Relaxed structures from a DFT study of the aqueous cleavage of the Si-B bond of Si(OH)3-BH3⁻ (a cluster model of boron-doped silicon) by water; 3 further explicit waters

They can include metastable forms and fragments. Learned potentials proposed many of the starting structures.

The reactants' complex (1 B, 14 H, 7 O and 1 Si atoms, charge -1, singlet), relaxed in B3LYP-D4 in a continuum of water:
23
pbc="F F F"
O -0.212 1.638 0.499
Si -0.902 1.065 -0.949
O 0.353 0.533 -1.903
O -1.571 -0.397 -0.407
B -2.122 2.337 -1.841
O 2.248 -1.059 -0.633
O 0.013 -2.592 0.107
O 0.571 -2.035 2.739
O 1.841 0.231 1.713
H -0.039 2.592 0.521
H 1.05 -0.035 -1.499
H -2.343 -0.322 0.174
H -1.519 3.396 -2.053
H -2.511 1.85 -2.908
H -3.087 2.546 -1.096
H 3.168 -1.146 -0.924
H 2.268 -0.587 0.242
H 0.868 -2.256 -0.236
H -0.611 -1.852 -0.088
H -0.26 -1.853 3.203
H 0.301 -2.309 1.825
H 1.391 -0.511 2.179
H 1.105 0.768 1.334

The products' complex (1 B, 14 H, 7 O and 1 Si atoms, charge -1, singlet), relaxed in B3LYP-D4 in a continuum of water:
23
pbc="F F F"
O -1.875 -2.227 -1.909
Si -1.288 -1.274 -0.711
O -2.306 -1.387 0.554
O 0.204 -1.892 -0.45
B 2.562 0.246 0.565
O -1.181 0.31 -1.129
O -0.392 1.903 1.063
O 1.094 1.047 -2.32
O -1.722 0.156 2.686
H -2.138 -0.826 1.359
H 0.861 -1.326 0.012
H -0.384 0.58 -1.666
H 2.206 1.432 0.561
H 3.631 0.137 1.174
H 1.7 -0.443 1.13
H 1.723 0.73 -1.634
H -0.764 1.469 0.264
H -1.218 0.864 2.209
H 2.717 -0.146 -0.601
H 1.317 0.535 -3.113
H 0.556 1.661 1.021
H -2.491 0.606 3.07
H -2.813 -2.153 -2.136

An intermediate (1 B, 14 H, 7 O and 1 Si atoms, charge -1, singlet), relaxed in B3LYP-D4 in a continuum of water:
23
pbc="F F F"
O -0.291 1.835 -0.19
Si -0.463 0.585 -1.218
O 0.973 -0.174 -1.438
O -1.591 -0.522 -0.824
B -1.356 1.541 -2.939
O 0.443 1.316 2.285
O 2.583 -0.798 0.555
O 0.712 -1.238 2.256
O -0.716 -2.574 0.59
H -1.448 -3.001 1.059
H 1.586 -0.373 -0.666
H 0.523 0.294 2.352
H -1.978 0.866 -3.726
H -1.952 1.565 -1.866
H -1.023 2.667 -3.233
H -1.273 -1.336 -0.324
H -0.29 1.56 2.869
H 3.08 -0.028 0.866
H -0.254 0.935 -2.846
H 0.974 -1.673 3.08
H 1.898 -0.998 1.294
H -0.165 -2.094 1.314
H 0.026 1.645 0.749

An intermediate (1 B, 14 H, 7 O and 1 Si atoms, charge -1, singlet), relaxed in B3LYP-D4 in a continuum of water:
23
pbc="F F F"
O 1.789 -0.094 1.298
Si 0.29 -0.413 0.75
O -0.488 0.667 -0.082
O -0.475 -1.083 2.031
B 1.07 -1.902 -1.165
O -3.153 -1.287 1.755
O 0.926 2.419 -1.457
O -3.119 0.751 -0.046
O 3.226 1.546 -0.288
H 3.736 1.059 -0.953
H 0.344 1.781 -0.941
H -3.267 -0.557 1.09
H 1.858 -2.771 -0.832
H 1.593 -0.839 -1.439
H 0.199 -2.24 -1.948
H -1.459 -1.214 1.952
H -3.428 -2.095 1.295
H -3.382 1.598 0.344
H 0.354 -1.806 -0.069
H -2.113 0.77 -0.072
H 0.664 3.303 -1.16
H 2.459 1.935 -0.785
H 2.374 0.471 0.722

A reactant or product on its own (1 B, 6 H, 3 O and 1 Si atoms, charge -1, singlet), relaxed in B3LYP-D4 in a continuum of water:
11
pbc="F F F"
B 0.591 -0.943 -1.262
Si -0.087 0.085 0.281
O 1.017 1.266 0.77
O -0.433 -0.864 1.625
O -1.554 0.91 0.102
H 1.675 -1.46 -0.97
H 0.741 -0.168 -2.215
H -0.23 -1.818 -1.562
H 0.731 1.865 1.477
H -0.866 -0.428 2.375
H -1.585 1.555 -0.62
